Relaxed structures: InAs0.1875P0.8125/In0.875Ga0.125As0.875P0.125 on InP(001)

Each layer is strained to the substrate's lattice, and an alloy is one quasirandom cell.

A superlattice of the two layers (As25Ga3In45P23), relaxed in r2SCAN:
96
Lattice="8.3226 0 0 0 8.3226 0 0 0 36.2932" pbc="T T T"
In 8.268 0.001 0.747
In 4.171 4.209 0.71
In 8.308 4.158 0.717
In 4.209 8.274 0.706
P 2.085 4.178 2.192
P 6.233 4.177 2.204
As 2.092 8.308 2.231
P 6.223 8.304 2.253
In 2.131 2.131 3.711
In 6.192 2.097 3.673
In 6.24 6.221 3.729
In 2.078 6.193 3.764
P 4.175 2.101 5.223
As 8.31 2.097 5.202
P 4.171 6.222 5.223
P 8.308 6.221 5.222
In 4.167 4.163 6.727
In 4.2 8.322 6.677
In 8.281 8.285 6.707
In 8.317 4.194 6.756
P 2.087 4.166 8.211
P 6.236 4.166 8.211
As 2.085 8.319 8.218
P 6.235 8.318 8.219
In 2.076 2.127 9.733
In 6.246 2.093 9.687
In 2.081 6.197 9.74
In 6.241 6.229 9.694
P 4.176 2.105 11.178
P 8.308 2.114 11.197
P 4.176 6.218 11.178
P 8.308 6.211 11.197
In 8.284 0.001 12.622
In 4.201 8.318 12.604
In 4.169 4.167 12.685
In 8.318 4.162 12.736
As 2.09 8.315 14.127
P 6.233 8.316 14.121
P 2.111 4.171 14.2
P 6.216 4.169 14.194
In 6.185 2.053 15.615
In 6.218 6.271 15.644
In 2.15 2.087 15.672
In 2.112 6.239 15.705
As 8.309 2.076 17.125
P 8.305 6.252 17.105
P 4.189 1.968 17.204
P 4.189 6.351 17.204
In 4.186 4.159 18.555
In 8.306 4.215 18.608
Ga 4.215 8.32 18.592
In 8.276 8.274 18.639
As 2.196 8.306 20.023
P 6.126 8.313 20.048
As 2.101 4.177 20.112
As 6.227 4.166 20.161
In 6.216 2.01 21.63
In 2.098 2.056 21.614
In 6.167 6.307 21.641
In 2.15 6.266 21.662
As 8.318 6.26 23.144
As 0.013 2.065 23.186
As 4.142 2.076 23.222
P 4.162 6.253 23.199
In 0.023 4.185 24.749
In 4.143 4.221 24.724
In 4.136 8.269 24.731
In 0.029 8.302 24.753
As 6.227 4.164 26.281
As 6.236 8.319 26.257
As 2.103 4.267 26.382
As 2.089 8.224 26.354
In 2.105 2.061 27.837
In 6.213 2.065 27.829
Ga 2.101 6.272 27.841
In 6.225 6.257 27.833
As 0.096 6.255 29.26
As 4.072 6.343 29.348
As 4.163 1.971 29.447
As 8.316 2.073 29.359
In 4.132 4.182 30.845
In 0.029 4.195 30.857
Ga 4.179 8.295 30.885
In 8.292 8.292 30.897
As 2.18 8.305 32.336
P 6.126 8.284 32.29
As 2.086 4.172 32.447
As 6.236 4.189 32.372
In 6.209 2.02 33.826
In 2.097 2.044 33.94
In 6.177 6.293 33.907
In 2.136 6.272 33.983
As 8.281 2.056 35.436
As 4.191 2.076 35.484
P 4.183 6.246 35.48
As 8.295 6.264 35.451
